Relaxed structures: Pm-3m K3AuO(100) on Pmc21 AlGaN2(100) [wurtzite (11-20)]

2 cells of K3AuO(100) on 2 of AlGaN2(100), with [001] along [010]; the film is strained by +4.8% and −1.9% in the plane and −0.3% along its normal. The learned potential PET-MAD placed the film on the substrate, for up to three pairs of terminations. DFT then relaxed up to 6 Å on each side of the interface, with the rest of the substrate held and the rest of the film rigid, and the same atoms of each slab alone.

The interface (24 Al, 10 Au, 24 Ga, 30 K, 48 N and 10 O atoms), relaxed in r2SCAN+rVV10:
146
Lattice="0 5.4351 0 -10.1755 0 0 0 0 56" pbc="T T F"
N -9.56 0.947 6.666
N -4.472 0.947 6.666
N -7.017 4.485 6.666
N -1.93 4.485 6.666
Ga -7.752 0.736 6.846
Ga -2.664 0.736 6.846
Ga -5.208 4.695 6.846
Ga -0.12 4.695 6.846
Al -10.172 1.836 8.174
N -6.972 1.845 8.199
Al -5.084 1.836 8.174
N -1.884 1.845 8.199
N -9.519 3.588 8.2
Al -7.631 3.597 8.173
N -4.431 3.588 8.2
Al -2.543 3.597 8.173
Ga -7.635 0.906 9.799
Ga -2.547 0.906 9.799
N -9.597 0.953 9.776
N -4.509 0.953 9.776
N -7.054 4.481 9.775
Ga -5.092 4.528 9.8
N -1.966 4.481 9.775
Ga -0.004 4.528 9.8
N -6.981 1.85 11.349
N -1.894 1.85 11.349
N -9.526 3.585 11.349
N -4.438 3.585 11.349
Al -5.09 1.818 11.35
Al -0.002 1.818 11.35
Al -7.634 3.617 11.35
Al -2.546 3.617 11.35
N -9.595 0.944 12.918
Ga -7.634 0.915 12.918
N -4.507 0.944 12.918
Ga -2.546 0.915 12.918
N -7.051 4.491 12.918
Ga -5.09 4.52 12.918
N -1.963 4.491 12.918
Ga -0.002 4.52 12.918
Al -5.088 1.816 14.489
Al 0 1.816 14.489
N -6.976 1.854 14.489
N -1.889 1.854 14.489
N -9.52 3.581 14.489
Al -7.632 3.619 14.489
N -4.433 3.581 14.489
Al -2.544 3.619 14.489
N -9.595 0.944 16.06
Ga -7.634 0.915 16.06
N -4.507 0.944 16.06
Ga -2.546 0.915 16.06
N -7.051 4.491 16.06
Ga -5.09 4.52 16.06
N -1.963 4.491 16.06
Ga -0.002 4.52 16.06
Al -5.088 1.816 17.63
Al 0 1.816 17.63
N -6.976 1.854 17.63
N -1.889 1.854 17.63
N -9.52 3.581 17.63
Al -7.632 3.619 17.63
N -4.433 3.581 17.63
Al -2.544 3.619 17.63
N -9.589 0.936 19.19
Ga -7.637 0.915 19.217
N -4.488 0.919 19.151
Ga -2.525 0.908 19.203
Ga -10.173 4.512 19.216
N -7.057 4.486 19.231
Ga -5.101 4.516 19.18
N -1.959 4.485 19.221
Al -5.081 1.816 20.647
Al -0.003 1.815 20.746
N -4.437 3.584 20.74
N -6.969 1.841 20.803
N -1.891 1.847 20.767
N -9.533 3.584 20.794
Al -7.644 3.616 20.838
Al -2.529 3.622 20.827
N -4.486 0.955 22.234
N -9.592 0.924 22.304
Ga -5.103 4.586 22.273
Ga -7.658 0.89 22.431
Ga -2.517 0.918 22.383
N -7.053 4.471 22.448
N -1.971 4.49 22.437
Ga -0.011 4.502 22.416
Al -5.301 2.177 23.3
Al -0.106 1.906 23.738
N -4.444 3.625 23.812
N -6.919 1.825 23.949
N -1.919 1.866 23.897
N -9.499 3.555 23.953
Al -7.642 3.568 24.136
Al -2.608 3.57 24.062
K -5.09 0.093 25.242
Au -9.645 0.191 25.395
O -2.534 3.961 25.842
O -7.156 4.052 25.82
K -2.245 0.97 26.291
K -4.812 3.057 26.428
K -7.39 1.405 26.531
K -0.15 3.194 26.527
K -7.622 4.067 28.584
Au -10.056 0.909 28.727
K -2.375 3.914 28.684
Au -4.892 0.837 28.768
K -7.523 1.093 31.184
K -2.436 1.093 31.184
K -10.067 3.81 31.184
O -7.523 3.81 31.184
K -4.979 3.81 31.184
O -2.436 3.81 31.184
Au -10.067 1.093 33.769
Au -4.979 1.093 33.769
K -7.523 3.81 33.769
K -2.436 3.81 33.769
K -7.523 1.093 36.354
K -2.436 1.093 36.354
K -10.067 3.81 36.354
O -7.523 3.81 36.354
K -4.979 3.81 36.354
O -2.436 3.81 36.354
Au -10.067 1.093 38.939
Au -4.979 1.093 38.939
K -7.523 3.81 38.939
K -2.436 3.81 38.939
K -7.523 1.093 41.524
K -2.436 1.093 41.524
K -10.067 3.81 41.524
O -7.523 3.81 41.524
K -4.979 3.81 41.524
O -2.436 3.81 41.524
Au -10.108 1.098 44.072
Au -4.976 1.097 44.098
K -7.377 3.812 44.085
K -2.558 3.816 44.106
K -10.01 3.811 46.303
K -2.523 1.099 46.487
O -7.521 3.809 46.606
O -2.363 3.821 46.768
K -7.395 1.096 46.943
K -5.045 3.815 46.98
Au -4.5 1.105 49.144
K -2.612 3.82 49.232

The strained slab of Pm-3m K3AuO(100) alone (10 Au, 30 K and 10 O atoms), relaxed in r2SCAN+rVV10:
50
Lattice="0 5.4351 0 -10.1755 0 0 0 0 40.32" pbc="T T F"
K -7.627 3.799 7.287
Au -9.547 1.083 7.409
K -2.269 1.082 9.542
K -10.125 3.801 9.464
O -7.422 3.799 9.734
O -2.414 3.794 9.911
K -7.58 1.081 10.025
K -4.886 3.8 10.242
Au -10.027 1.077 12.437
K -7.642 3.796 12.393
K -2.214 3.8 12.415
Au -5 1.078 12.459
K -7.498 1.072 14.984
K -2.411 1.072 14.984
K -10.042 3.79 14.984
O -7.498 3.79 14.984
K -4.954 3.79 14.984
O -2.411 3.79 14.984
Au -10.042 1.072 17.569
Au -4.954 1.072 17.569
K -7.498 3.79 17.569
K -2.411 3.79 17.569
K -7.498 1.072 20.154
K -2.411 1.072 20.154
K -10.042 3.79 20.154
O -7.498 3.79 20.154
K -4.954 3.79 20.154
O -2.411 3.79 20.154
Au -10.042 1.072 22.739
Au -4.954 1.072 22.739
K -7.498 3.79 22.739
K -2.411 3.79 22.739
K -7.498 1.072 25.324
K -2.411 1.072 25.324
K -10.042 3.79 25.324
O -7.498 3.79 25.324
K -4.954 3.79 25.324
O -2.411 3.79 25.324
Au -10.083 1.078 27.871
Au -4.951 1.077 27.897
K -7.352 3.791 27.884
K -2.533 3.795 27.905
K -9.985 3.79 30.102
K -2.498 1.079 30.286
O -7.496 3.788 30.406
O -2.338 3.8 30.567
K -7.37 1.076 30.742
K -5.02 3.794 30.779
Au -4.475 1.085 32.943
K -2.587 3.8 33.031

The interface (24 Al, 10 Au, 24 Ga, 30 K, 48 N and 10 O atoms), relaxed in r2SCAN+rVV10:
146
Lattice="0 5.4351 0 -10.1755 0 0 0 0 56" pbc="T T F"
N -6.941 1.844 6.604
N -1.853 1.844 6.604
N -9.486 3.591 6.604
N -4.398 3.591 6.604
Al -5.182 1.993 6.816
Al -0.094 1.993 6.816
Al -7.726 3.441 6.819
Al -2.639 3.441 6.819
Ga -7.622 0.9 8.12
Ga -2.534 0.9 8.12
Ga -10.166 4.534 8.122
Ga -5.078 4.534 8.122
N -9.578 0.937 8.172
N -4.49 0.937 8.172
N -7.035 4.497 8.174
N -1.947 4.497 8.174
N -6.981 1.841 9.738
N -1.893 1.841 9.738
N -9.526 3.593 9.738
N -4.438 3.593 9.738
Al -10.173 1.819 9.763
Al -5.085 1.819 9.763
Al -7.63 3.615 9.764
Al -2.542 3.615 9.764
N -9.587 0.94 11.316
Ga -7.629 0.913 11.312
N -4.5 0.94 11.316
Ga -2.541 0.913 11.312
Ga -10.172 4.521 11.312
N -7.043 4.494 11.316
Ga -5.084 4.521 11.312
N -1.956 4.494 11.316
Al -5.088 1.816 12.881
Al 0 1.816 12.881
N -6.976 1.854 12.881
N -1.889 1.854 12.881
N -9.52 3.581 12.881
Al -7.632 3.619 12.881
N -4.433 3.581 12.881
Al -2.544 3.619 12.881
N -9.595 0.944 14.452
Ga -7.634 0.915 14.452
N -4.507 0.944 14.452
Ga -2.546 0.915 14.452
N -7.051 4.491 14.452
Ga -5.09 4.52 14.452
N -1.963 4.491 14.452
Ga -0.002 4.52 14.452
Al -5.088 1.816 16.023
Al 0 1.816 16.023
N -6.976 1.854 16.023
N -1.889 1.854 16.023
N -9.52 3.581 16.023
Al -7.632 3.619 16.023
N -4.433 3.581 16.023
Al -2.544 3.619 16.023
N -9.595 0.944 17.593
Ga -7.634 0.915 17.593
N -4.507 0.944 17.593
Ga -2.546 0.915 17.593
N -7.051 4.491 17.593
Ga -5.09 4.52 17.593
N -1.963 4.491 17.593
Ga -0.002 4.52 17.593
Al -0.006 1.817 19.148
N -9.51 3.575 19.13
N -6.979 1.844 19.184
Al -5.085 1.814 19.175
N -1.897 1.845 19.192
Al -7.615 3.616 19.165
N -4.434 3.585 19.157
Al -2.549 3.619 19.177
Ga -0.007 4.541 20.625
N -9.588 0.953 20.705
N -4.509 0.951 20.748
N -7.04 4.498 20.721
Ga -5.086 4.531 20.716
Ga -7.612 0.924 20.794
Ga -2.554 0.923 20.804
N -1.958 4.49 20.753
Al -10.174 1.872 22.249
N -9.493 3.6 22.22
Al -7.601 3.637 22.323
N -4.421 3.582 22.282
Al -5.078 1.816 22.359
N -6.97 1.868 22.394
N -1.882 1.852 22.408
Al -2.545 3.614 22.375
Ga -0.147 4.849 23.332
Ga -5.192 4.611 23.718
N -9.56 0.998 23.77
N -7.067 4.549 23.819
N -4.456 0.917 23.866
N -1.866 4.502 23.886
Ga -7.659 0.908 24.018
Ga -2.558 0.881 24.077
K -0.125 2.801 25.304
Au -4.412 2.999 25.42
O -7.593 1.256 25.919
O -2.102 1.348 25.904
K -7.266 3.711 26.246
K -9.811 0.329 26.41
K -5.185 0.54 26.448
K -2.266 4.312 26.623
K -2.548 1.53 28.623
K -7.356 1.321 28.704
Au -9.923 3.642 28.795
Au -4.926 3.882 28.845
K -10.02 1.268 31.227
O -7.476 1.268 31.227
K -4.932 1.268 31.227
O -2.389 1.268 31.227
K -7.476 3.985 31.227
K -2.389 3.985 31.227
K -7.476 1.268 33.812
K -2.389 1.268 33.812
Au -10.02 3.985 33.812
Au -4.932 3.985 33.812
K -10.02 1.268 36.397
O -7.476 1.268 36.397
K -4.932 1.268 36.397
O -2.389 1.268 36.397
K -7.476 3.985 36.397
K -2.389 3.985 36.397
K -7.476 1.268 38.982
K -2.389 1.268 38.982
Au -10.02 3.985 38.982
Au -4.932 3.985 38.982
K -10.02 1.268 41.567
O -7.476 1.268 41.567
K -4.932 1.268 41.567
O -2.389 1.268 41.567
K -7.476 3.985 41.567
K -2.389 3.985 41.567
K -7.598 1.273 44.148
K -2.242 1.269 44.127
Au -10.016 3.99 44.14
Au -4.973 3.991 44.114
K -4.875 1.268 46.345
K -7.563 3.992 46.529
O -2.386 1.266 46.649
O -7.403 1.278 46.81
K -10.085 1.272 47.022
K -2.26 3.989 46.985
Au -9.54 3.997 49.186
K -7.652 1.278 49.274
